Relaxed surfaces of Sc2Hf4Re9Al3 (R-3m)

Miller indices refer to the conventional cell with roughly a = 5.2 Å, c = 38.5 Å. A slab's termination, or an adsorbate's site, needn't be the most stable one. Unless it was free, the lattice is the bulk crystal's, which may come from another functional.

A (0001) slab (3 Al, 4 Hf, 9 Re and 2 Sc atoms), relaxed in r2SCAN with the first 7 atoms held:
18
Lattice="5.2274 0 0 -2.6137 4.5271 0 0 0 27.2929" pbc="T T F"
Al 2.614 1.509 11.255
Sc 0 3.018 11.798
Re 1.28 0.739 13.393
Re 3.947 0.739 13.393
Re 2.614 3.049 13.393
Hf 0 3.018 14.936
Al 2.614 1.509 15.524
Hf 0 0 7.771
Re -1.287 2.275 9.089
Re 1.287 2.275 9.089
Re 0 4.504 9.089
Hf 0 0 10.712
Hf 0 0 16.11
Re -1.285 2.276 17.649
Re 1.285 2.276 17.649
Re 0 4.502 17.649
Sc 0 0 19.205
Al 2.614 1.509 19.797

A (0001) slab (6 Al, 8 Hf, 18 Re and 4 Sc atoms), relaxed in r2SCAN with the first 14 atoms held:
36
Lattice="5.2274 0 0 0 9.0541 0 0 0 27.871" pbc="T T F"
Al 0 3.018 11.833
Al 2.614 7.545 11.833
Sc 0 0 12.376
Sc 2.614 4.527 12.376
Re 2.614 0.031 13.971
Re 1.333 2.248 13.971
Re 3.894 2.248 13.971
Re 0 4.558 13.971
Re 1.28 6.775 13.971
Re 3.947 6.775 13.971
Hf 0 0 15.514
Hf 2.614 4.527 15.514
Al 0 3.018 16.102
Al 2.614 7.545 16.102
Al 0 9.035 7.458
Hf 2.614 1.465 8.264
Hf 0 6.073 8.317
Re 0 1.515 9.636
Re 1.328 3.79 9.664
Re 3.899 3.79 9.664
Re 2.614 5.998 9.692
Re 1.297 8.296 9.673
Re 3.93 8.296 9.673
Hf 2.614 1.528 11.263
Hf 0 6.018 11.292
Hf 2.614 1.492 16.688
Hf 0 6.057 16.68
Re 0 1.461 18.246
Re 1.33 3.803 18.229
Re 3.898 3.803 18.229
Re 2.614 6.027 18.213
Re 1.289 8.298 18.227
Re 3.939 8.298 18.227
Sc 2.614 1.519 19.733
Sc 0 6.019 19.701
Al 0 3.008 20.392

A (0 1 -1 11) slab (12 Al, 16 Hf, 36 Re and 8 Sc atoms), relaxed in r2SCAN with the first 27 atoms held:
72
Lattice="5.2274 0 0 2.6137 21.0047 0 0 0 26.1009" pbc="T T F"
Al 2.614 8.754 11.064
Hf 5.227 7.207 11.532
Re 2.614 18.614 11.517
Re 1.307 4.445 11.663
Re 3.921 4.445 11.663
Al 5.227 14.947 11.663
Hf 2.614 1.683 11.795
Re 2.614 11.281 11.81
Al 5.227 0.136 12.263
Sc 5.227 19.615 12.758
Re 3.894 16.861 12.876
Re 6.561 16.861 12.876
Hf 5.227 12.202 13.048
Re 5.227 2.656 13.05
Hf 2.614 14.115 13.053
Re 1.28 9.455 13.225
Re 3.947 9.455 13.225
Sc 2.614 6.701 13.342
Al 5.227 5.176 13.838
Hf 2.614 3.629 14.306
Re 5.227 15.036 14.291
Re 1.307 0.867 14.437
Re 3.921 0.867 14.437
Al 2.614 11.37 14.437
Re 5.227 7.703 14.584
Hf 2.614 19.11 14.569
Al 5.227 17.563 15.037
Re 5.227 9.706 7.752
Sc 2.614 13.96 7.827
Re 3.932 16.635 7.773
Re 6.523 16.635 7.773
Hf 5.227 19.203 7.773
Al 5.227 12.248 8.256
Hf 2.614 10.692 8.841
Re 2.614 1.107 8.928
Al 2.614 18.493 8.894
Re 1.305 8.026 8.961
Re 3.922 8.026 8.961
Re 5.227 14.863 9.024
Hf 5.227 5.385 9.157
Al 2.614 3.668 9.421
Sc 5.227 2.17 9.954
Re 3.911 20.434 10.082
Re 6.544 20.434 10.082
Re 2.614 6.192 10.232
Hf 2.614 15.816 10.271
Hf 5.227 17.692 10.322
Re 3.884 13.025 10.438
Re 6.571 13.025 10.438
Sc 5.227 10.27 10.576
Sc 2.614 16.095 15.488
Re 3.954 13.302 15.675
Re 6.5 13.302 15.675
Hf 2.614 8.629 15.781
Hf 5.227 10.509 15.831
Re 5.227 20.085 15.883
Re 1.298 5.881 16.022
Re 3.929 5.881 16.022
Sc 5.227 3.134 16.141
Al 2.614 1.616 16.682
Hf 2.614 20.901 16.94
Re 2.614 11.465 17.078
Re 3.854 18.278 17.122
Re 6.601 18.278 17.122
Re 2.614 4.192 17.169
Al 5.227 7.827 17.206
Hf 5.227 15.589 17.157
Al 2.614 14.131 17.848
Hf 2.614 7.11 18.325
Re 1.323 9.687 18.327
Re 3.904 9.687 18.327
Sc 5.227 12.375 18.279

A (1 0 -1 10) slab (12 Al, 16 Hf, 36 Re and 8 Sc atoms), relaxed in r2SCAN with the first 26 atoms held:
72
Lattice="5.2274 0 0 0 19.8337 0 0 0 26.6251" pbc="T T F"
Re 1.333 17.788 11.35
Re 3.894 17.788 11.35
Re 2.614 4.75 11.545
Hf 0 0.666 11.635
Al 0 8.411 11.857
Al 2.614 2.196 12.167
Re 2.614 12.113 12.167
Al 0 15.815 12.477
Hf 0 3.725 12.699
Re 2.614 19.475 12.789
Re 1.333 6.437 12.984
Re 3.894 6.437 12.984
Sc 2.614 9.206 13.25
Hf 0 11.082 13.376
Re 1.307 13.835 13.636
Re 3.921 13.835 13.636
Hf 2.614 16.588 13.897
Sc 0 18.463 14.023
Re 1.28 1.399 14.288
Re 3.947 1.399 14.288
Re 0 8.194 14.483
Hf 2.614 4.11 14.573
Al 2.614 11.855 14.795
Al 0 5.64 15.105
Re 0 15.557 15.105
Al 2.614 19.259 15.415
Hf 0 4.33 7.787
Re 1.294 6.94 7.873
Re 3.934 6.94 7.873
Hf 2.614 9.532 8.203
Sc 0 11.66 8.255
Re 1.322 14.363 8.52
Re 3.905 14.363 8.52
Re 0 1.36 8.794
Hf 2.614 16.937 8.818
Al 2.614 5.015 8.931
Re 0 8.682 9.192
Al 0 18.616 9.153
Al 2.614 12.37 9.503
Hf 2.614 0.257 9.813
Re 0 16.031 9.831
Re 1.312 3.003 10.019
Re 3.916 3.003 10.019
Sc 0 5.779 10.353
Hf 2.614 7.574 10.468
Re 1.304 10.407 10.698
Re 3.923 10.407 10.698
Hf 0 13.139 10.958
Sc 2.614 14.962 11.109
Re 0 3.069 15.714
Hf 2.614 7.175 15.66
Re 1.277 9.88 15.923
Re 3.951 9.88 15.923
Sc 0 12.714 16.166
Hf 2.614 14.565 16.319
Re 1.283 17.279 16.607
Re 3.945 17.279 16.607
Hf 0 0.167 16.79
Sc 2.614 2.093 16.974
Re 1.3 4.812 17.216
Re 3.927 4.812 17.216
Hf 0 7.527 17.447
Re 2.614 11.643 17.432
Al 0 15.252 17.708
Re 2.614 18.909 17.9
Al 2.614 9.054 18.115
Al 0 2.729 18.314
Re 2.614 6.497 18.437
Hf 0 10.734 18.441
Re 1.313 13.326 18.773
Re 3.915 13.326 18.773
Sc 2.614 16.002 19.002

A (11-29) slab (15 Al, 20 Hf, 45 Re and 10 Sc atoms), relaxed in r2SCAN with the first 33 atoms held:
90
Lattice="9.0541 0 0 -1.509 15.0713 0 0 0 25.3578" pbc="T T F"
Re 7.514 12.868 11.147
Re 7.545 2.833 11.154
Re 6.067 7.869 11.162
Hf 3.018 4.189 11.98
Hf 1.509 9.187 11.964
Sc 3.018 14.23 11.976
Re 5.297 12.202 12.24
Re 0.755 2.153 12.27
Re 5.282 2.153 12.27
Al 0 4.683 12.281
Re 3.757 7.175 12.3
Re 8.284 7.203 12.255
Al 4.527 9.689 12.27
Re 0.77 12.175 12.285
Al 0 14.694 12.259
Hf 7.545 0.117 12.56
Sc 6.036 5.147 12.564
Hf 7.545 10.191 12.576
Re 3.018 1.473 13.386
Re 1.54 6.509 13.394
Re 2.987 11.509 13.379
Hf 7.545 2.83 14.213
Hf 6.036 7.827 14.196
Sc 7.545 12.871 14.209
Re 0.755 0.793 14.502
Re 5.282 0.793 14.502
Al 4.527 3.323 14.513
Re 3.757 5.843 14.487
Re 8.284 5.815 14.532
Al 0 8.329 14.502
Re 0.77 10.842 14.472
Re 5.297 10.815 14.518
Al 4.527 13.335 14.491
Sc 4.534 1.959 7.535
Al 1.483 2.296 7.738
Hf 2.967 6.966 7.705
Hf 1.542 11.958 7.674
Al 4.572 12.305 7.711
Al -0.023 7.329 7.761
Re 3.75 9.851 7.949
Re 5.364 14.83 7.94
Re 0.772 14.863 7.948
Re 0.703 4.838 7.983
Re 5.386 4.779 7.96
Sc 6.012 7.877 8.047
Re -0.837 9.907 7.97
Hf 7.53 2.876 8.184
Hf 7.599 12.901 8.17
Re 3.011 4.26 8.814
Re 1.524 9.274 8.818
Re 3.01 14.271 8.764
Sc -0.009 0.554 9.738
Hf 7.531 5.589 9.732
Hf 6.06 10.579 9.711
Al 6.028 0.99 10.029
Re 0.736 3.524 10.039
Re 5.288 3.516 10.031
Re -0.802 8.556 10.048
Re 3.786 8.572 10.01
Re 5.331 13.546 10.018
Re 0.763 13.578 9.998
Al 4.51 6.056 10.051
Al 0.032 11.055 10.065
Hf 2.997 1.536 10.284
Sc 1.484 6.541 10.333
Hf 3.045 11.588 10.331
Sc 1.503 3.765 14.777
Hf 3.02 8.807 14.798
Hf 1.52 13.792 14.786
Re 7.542 0.105 15.692
Re 6.081 5.137 15.729
Re 7.493 10.138 15.702
Hf 2.944 1.51 16.381
Hf 1.571 6.512 16.395
Sc 2.96 11.562 16.478
Re -0.739 14.514 16.635
Re 3.718 4.45 16.68
Re 8.345 4.537 16.679
Re 0.801 9.442 16.674
Re 5.231 9.521 16.671
Re 3.732 14.537 16.665
Al 0.005 2.004 16.779
Al 4.563 6.994 16.814
Al -0.022 11.996 16.796
Hf 7.554 7.461 16.899
Hf 6.036 12.442 16.869
Sc 6.026 2.386 17
Re 2.98 8.942 17.535
Re 1.528 14.063 17.519
Re 1.552 4.001 17.574
